Relaxed structures from a DFT study of SiMe3(NEt2) adsorbed on Si(100)-(2×1), with one H on each dimer atom

They can include metastable forms and reference structures, such as a clean host or a free molecule. Learned potentials proposed many of the starting structures, and made any amorphous part.

A slab (C7H43NSi57), relaxed in r2SCAN+rVV10 with the first 32 atoms held:
108
Lattice="10.8715 0 0 0 10.8715 0 0 0 31" pbc="T T F"
H 0.806 0.806 5.006
H 6.239 0.804 5
H 1.912 1.912 5.006
H 7.35 1.914 5
H 3.524 3.524 5.006
H 8.957 3.522 5
H 4.63 4.63 5.006
H 10.068 4.632 5
H 0.804 6.239 5
H 6.242 6.242 5.006
H 7.348 7.348 5.006
H 1.914 7.35 5
H 3.522 8.957 5
H 8.959 8.959 5.006
H 4.632 10.068 5
H 10.066 10.066 5.006
Si 0 0 5.928
Si 5.436 0 5.928
Si 2.718 2.718 5.928
Si 8.154 2.718 5.928
Si 0 5.436 5.928
Si 5.436 5.436 5.928
Si 2.718 8.154 5.928
Si 8.154 8.154 5.928
Si 4.077 1.359 7.287
Si 9.513 1.359 7.287
Si 1.359 4.077 7.287
Si 6.795 4.077 7.287
Si 4.077 6.795 7.287
Si 9.513 6.795 7.287
Si 1.359 9.513 7.287
Si 6.795 9.513 7.287
Si 8.13 0.024 8.644
Si 5.459 2.694 8.643
Si 10.849 2.741 8.645
Si 8.175 5.414 8.644
Si 2.696 5.459 8.644
Si 0.024 8.131 8.642
Si 5.412 8.178 8.645
Si 2.743 10.847 8.643
Si 1.361 1.356 9.916
Si 4.077 4.075 9.916
Si 6.793 6.796 9.92
Si 9.514 9.513 9.916
Si 6.792 1.357 10.085
Si 9.509 4.077 10.082
Si 1.361 6.798 10.083
Si 4.078 9.514 10.088
Si 2.721 2.713 11.232
Si 5.433 5.434 11.234
Si 8.154 8.157 11.232
Si 0.003 10.869 11.232
Si 5.435 0.001 11.493
Si 8.149 2.717 11.482
Si 10.87 5.439 11.476
Si 2.719 8.156 11.488
Si 9.586 1.282 12.716
Si 4 1.438 12.738
Si 1.431 4 12.71
Si 6.714 4.151 12.726
Si 4.153 6.719 12.727
Si 9.438 6.872 12.719
Si 6.872 9.434 12.731
Si 1.282 9.589 12.732
Si 2.197 0.519 13.946
Si 0.497 2.22 13.934
Si 3.212 4.929 13.934
Si 7.653 5.939 13.936
Si 5.949 7.637 13.941
Si 10.363 8.658 13.945
Si 8.666 10.367 13.943
Si 4.923 3.235 13.954
H 0.119 2.6 15.328
H 2.798 5.297 15.321
H 8.041 5.562 15.329
H 5.59 7.986 15.344
H 10.733 8.272 15.34
H 8.307 10.762 15.335
H 2.548 0.16 15.351
H 5.296 2.874 15.353
H 5.561 10.549 15.655
H 3.623 9.09 16.081
H 3.15 7.467 16.517
C 5.524 0.017 16.693
H 4.665 5.696 16.697
H 7.723 8.416 16.661
H 6.275 0.803 16.808
H 4.546 0.476 16.86
C 3.448 8.435 16.941
H 6.318 6.06 17.197
H 1.384 9.065 17.191
C 5.311 5.854 17.564
N 4.69 8.266 17.676
C 7.583 8.806 17.673
C 2.304 9.002 17.777
H 8.349 9.566 17.847
Si 5.864 9.514 17.914
H 5.333 4.924 18.138
H 2.552 10.005 18.133
C 4.804 7.015 18.415
H 7.776 7.986 18.371
H 2.107 8.377 18.65
H 3.832 6.755 18.855
H 5.482 7.158 19.264
C 5.79 10.221 19.649
H 6.57 0.1 19.805
H 4.825 10.696 19.84
H 5.93 9.445 20.406

A slab (C7H43NSi57), relaxed in r2SCAN+rVV10 with the first 32 atoms held:
108
Lattice="10.8715 0 0 0 10.8715 0 0 0 31" pbc="T T F"
H 0.806 0.806 5.006
H 6.239 0.804 5
H 1.912 1.912 5.006
H 7.35 1.914 5
H 3.524 3.524 5.006
H 8.957 3.522 5
H 4.63 4.63 5.006
H 10.068 4.632 5
H 0.804 6.239 5
H 6.242 6.242 5.006
H 7.348 7.348 5.006
H 1.914 7.35 5
H 3.522 8.957 5
H 8.959 8.959 5.006
H 4.632 10.068 5
H 10.066 10.066 5.006
Si 0 0 5.928
Si 5.436 0 5.928
Si 2.718 2.718 5.928
Si 8.154 2.718 5.928
Si 0 5.436 5.928
Si 5.436 5.436 5.928
Si 2.718 8.154 5.928
Si 8.154 8.154 5.928
Si 4.077 1.359 7.287
Si 9.513 1.359 7.287
Si 1.359 4.077 7.287
Si 6.795 4.077 7.287
Si 4.077 6.795 7.287
Si 9.513 6.795 7.287
Si 1.359 9.513 7.287
Si 6.795 9.513 7.287
Si 8.131 0.023 8.645
Si 5.457 2.696 8.644
Si 10.849 2.742 8.643
Si 8.179 5.412 8.642
Si 2.694 5.46 8.645
Si 0.024 8.129 8.644
Si 5.413 8.177 8.643
Si 2.741 10.849 8.643
Si 1.359 1.36 9.915
Si 4.075 4.077 9.92
Si 6.798 6.795 9.914
Si 9.514 9.511 9.918
Si 6.794 1.361 10.083
Si 9.516 4.08 10.084
Si 1.357 6.794 10.088
Si 4.075 9.511 10.082
Si 2.712 2.719 11.235
Si 5.44 5.438 11.227
Si 8.156 8.151 11.234
Si 0.003 10.87 11.231
Si 5.433 -0.001 11.479
Si 8.156 2.722 11.48
Si 0 5.436 11.494
Si 2.717 8.154 11.486
Si 9.589 1.284 12.715
Si 3.996 1.431 12.719
Si 1.437 4.002 12.736
Si 6.723 4.157 12.72
Si 4.157 6.717 12.718
Si 9.432 6.87 12.737
Si 6.869 9.437 12.717
Si 1.283 9.591 12.73
Si 0.502 2.206 13.945
Si 4.936 3.216 13.928
Si 3.242 4.925 13.939
Si 5.939 7.654 13.941
Si 10.355 8.672 13.941
Si 8.654 10.373 13.934
Si 2.211 0.508 13.952
Si 7.637 5.945 13.954
H 2.591 0.134 15.347
H 0.098 2.566 15.337
H 5.327 2.816 15.312
H 2.907 5.32 15.335
H 8.002 5.561 15.35
H 5.557 8.056 15.327
H 10.722 8.317 15.341
H 8.277 10.752 15.329
H 0.382 5.454 15.714
H 2.52 7.681 16.059
H 1.837 3.588 16.582
C 0.094 5.609 16.758
H 10.164 6.352 16.769
H 5.307 4.547 16.924
H 4.979 6.281 16.895
H 3.472 3.198 17.055
H 10.545 4.672 17.133
C 2.251 7.791 17.113
H 1.546 8.622 17.195
C 2.524 3.604 17.433
C 5.166 5.429 17.551
H 3.156 8.08 17.655
Si 1.518 6.211 17.811
N 2.731 4.979 17.852
H 6.1 5.607 18.091
H 1.887 1.663 18.167
C 1.98 2.691 18.528
C 4 5.238 18.518
H 0.995 3.03 18.856
H 3.901 6.136 19.137
H 4.231 4.423 19.217
H 2.638 2.683 19.4
C 0.872 6.605 19.527
H 0.138 7.415 19.497
H 0.391 5.733 19.976
H 1.675 6.919 20.198

A slab (C7H43NSi57), relaxed in r2SCAN+rVV10 with the first 32 atoms held:
108
Lattice="10.8715 0 0 0 10.8715 0 0 0 31" pbc="T T F"
H 0.806 0.806 5.006
H 6.239 0.804 5
H 1.912 1.912 5.006
H 7.35 1.914 5
H 3.524 3.524 5.006
H 8.957 3.522 5
H 4.63 4.63 5.006
H 10.068 4.632 5
H 0.804 6.239 5
H 6.242 6.242 5.006
H 7.348 7.348 5.006
H 1.914 7.35 5
H 3.522 8.957 5
H 8.959 8.959 5.006
H 4.632 10.068 5
H 10.066 10.066 5.006
Si 0 0 5.928
Si 5.436 0 5.928
Si 2.718 2.718 5.928
Si 8.154 2.718 5.928
Si 0 5.436 5.928
Si 5.436 5.436 5.928
Si 2.718 8.154 5.928
Si 8.154 8.154 5.928
Si 4.077 1.359 7.287
Si 9.513 1.359 7.287
Si 1.359 4.077 7.287
Si 6.795 4.077 7.287
Si 4.077 6.795 7.287
Si 9.513 6.795 7.287
Si 1.359 9.513 7.287
Si 6.795 9.513 7.287
Si 8.129 0.025 8.644
Si 5.458 2.696 8.645
Si 10.849 2.741 8.643
Si 8.178 5.412 8.643
Si 2.695 5.458 8.645
Si 0.023 8.131 8.644
Si 5.412 8.179 8.642
Si 2.74 10.85 8.644
Si 1.358 1.36 9.918
Si 4.077 4.076 9.922
Si 6.795 6.798 9.913
Si 9.511 9.515 9.916
Si 6.794 1.361 10.087
Si 9.513 4.075 10.084
Si 1.359 6.794 10.084
Si 4.079 9.516 10.083
Si 10.867 0.004 11.233
Si 2.717 2.715 11.237
Si 5.439 5.441 11.229
Si 8.152 8.156 11.23
Si 5.435 0.003 11.489
Si 8.155 2.719 11.488
Si 0 5.433 11.484
Si 2.72 8.156 11.48
Si 9.588 1.284 12.734
Si 4.001 1.436 12.734
Si 1.435 3.999 12.728
Si 6.721 4.16 12.722
Si 4.155 6.722 12.72
Si 9.436 6.871 12.718
Si 6.871 9.437 12.727
Si 1.283 9.591 12.717
Si 2.205 0.503 13.945
Si 4.934 3.233 13.937
Si 3.227 4.935 13.938
Si 7.647 5.951 13.942
Si 5.941 7.649 13.945
Si 10.372 8.654 13.936
Si 8.669 10.352 13.943
Si 0.507 2.212 13.953
H 2.565 0.102 15.338
H 0.131 2.588 15.347
H 5.336 2.875 15.326
H 2.847 5.326 15.328
H 8.034 5.594 15.339
H 5.564 8.026 15.341
H 10.75 8.277 15.331
H 8.302 10.7 15.348
H 7.881 2.037 16.054
H 2.956 2.808 16.345
H 6.146 0.511 16.354
H 4.451 0.916 16.464
H 7.646 3.686 16.634
H 5.25 5.02 16.657
C 7.962 2.685 16.93
C 5.351 0.774 17.067
H 9.016 2.725 17.219
C 2.895 2.823 17.436
H 4.91 9.562 17.489
N 5.691 2.027 17.719
H 2.16 3.585 17.71
C 5.132 4.926 17.74
H 2.503 1.855 17.759
C 5.128 10.485 18.032
C 7.096 2.171 18.076
H 4.423 5.691 18.067
Si 4.543 3.213 18.231
H 6.096 5.162 18.199
H 7.487 1.208 18.433
H 6.008 10.309 18.654
H 4.287 10.698 18.696
H 7.184 2.857 18.927
C 4.328 3.219 20.093
H 3.924 2.268 20.447
H 3.646 4.012 20.411
H 5.279 3.384 20.607

A slab (C7H43NSi57), relaxed in r2SCAN+rVV10 with the first 32 atoms held:
108
Lattice="10.8715 0 0 0 10.8715 0 0 0 31" pbc="T T F"
H 0.806 0.806 5.006
H 6.239 0.804 5
H 1.912 1.912 5.006
H 7.35 1.914 5
H 3.524 3.524 5.006
H 8.957 3.522 5
H 4.63 4.63 5.006
H 10.068 4.632 5
H 0.804 6.239 5
H 6.242 6.242 5.006
H 7.348 7.348 5.006
H 1.914 7.35 5
H 3.522 8.957 5
H 8.959 8.959 5.006
H 4.632 10.068 5
H 10.066 10.066 5.006
Si 0 0 5.928
Si 5.436 0 5.928
Si 2.718 2.718 5.928
Si 8.154 2.718 5.928
Si 0 5.436 5.928
Si 5.436 5.436 5.928
Si 2.718 8.154 5.928
Si 8.154 8.154 5.928
Si 4.077 1.359 7.287
Si 9.513 1.359 7.287
Si 1.359 4.077 7.287
Si 6.795 4.077 7.287
Si 4.077 6.795 7.287
Si 9.513 6.795 7.287
Si 1.359 9.513 7.287
Si 6.795 9.513 7.287
Si 8.131 0.023 8.644
Si 5.457 2.696 8.644
Si 10.849 2.741 8.644
Si 8.178 5.413 8.642
Si 2.695 5.459 8.645
Si 0.025 8.129 8.643
Si 5.412 8.178 8.643
Si 2.741 10.849 8.643
Si 1.359 1.358 9.918
Si 4.076 4.078 9.921
Si 6.796 6.795 9.914
Si 9.515 9.511 9.915
Si 6.793 1.36 10.083
Si 9.513 4.079 10.084
Si 1.36 6.795 10.087
Si 4.074 9.513 10.084
Si 2.715 2.719 11.235
Si 5.439 5.44 11.233
Si 8.155 8.152 11.228
Si 0.003 10.867 11.234
Si 5.431 0.002 11.483
Si 8.152 2.72 11.481
Si 0.001 5.436 11.487
Si 2.717 8.156 11.49
Si 9.589 1.284 12.715
Si 3.997 1.436 12.727
Si 1.436 4.003 12.73
Si 6.719 4.154 12.725
Si 4.157 6.723 12.725
Si 9.435 6.871 12.725
Si 6.871 9.438 12.714
Si 1.281 9.588 12.738
Si 0.5 2.21 13.941
Si 4.927 3.228 13.941
Si 3.228 4.936 13.94
Si 7.649 5.94 13.947
Si 5.954 7.648 13.937
Si 10.349 8.667 13.944
Si 8.653 10.373 13.934
Si 2.208 0.511 13.951
H 2.589 0.143 15.346
H 0.096 2.574 15.33
H 5.311 2.843 15.333
H 2.848 5.337 15.324
H 8.024 5.568 15.344
H 5.606 8.042 15.335
H 10.69 8.295 15.347
H 8.273 10.75 15.328
H 0.439 5.213 15.969
H 1.849 7.685 16.195
H 3.573 8.04 16.313
H 2.662 2.984 16.408
C 2.629 8.057 16.861
C 0.221 5.166 17.039
H 4.815 6.247 16.953
H 4.439 4.545 17.051
H 2.406 9.098 17.107
H 10.26 4.471 17.181
H 10.743 6.155 17.348
C 2.354 2.971 17.457
H 1.567 2.219 17.555
C 4.379 5.482 17.611
N 2.983 5.797 17.855
H 3.208 2.632 18.05
Si 1.719 4.632 18.035
C 2.702 7.201 18.122
H 6.269 5.165 18.63
H 1.75 7.277 18.658
H 3.457 7.614 18.805
C 5.223 5.361 18.878
H 4.859 4.543 19.503
H 5.186 6.277 19.47
C 1.169 4.476 19.821
H 0.336 3.775 19.921
H 0.837 5.435 20.225
H 1.985 4.118 20.454
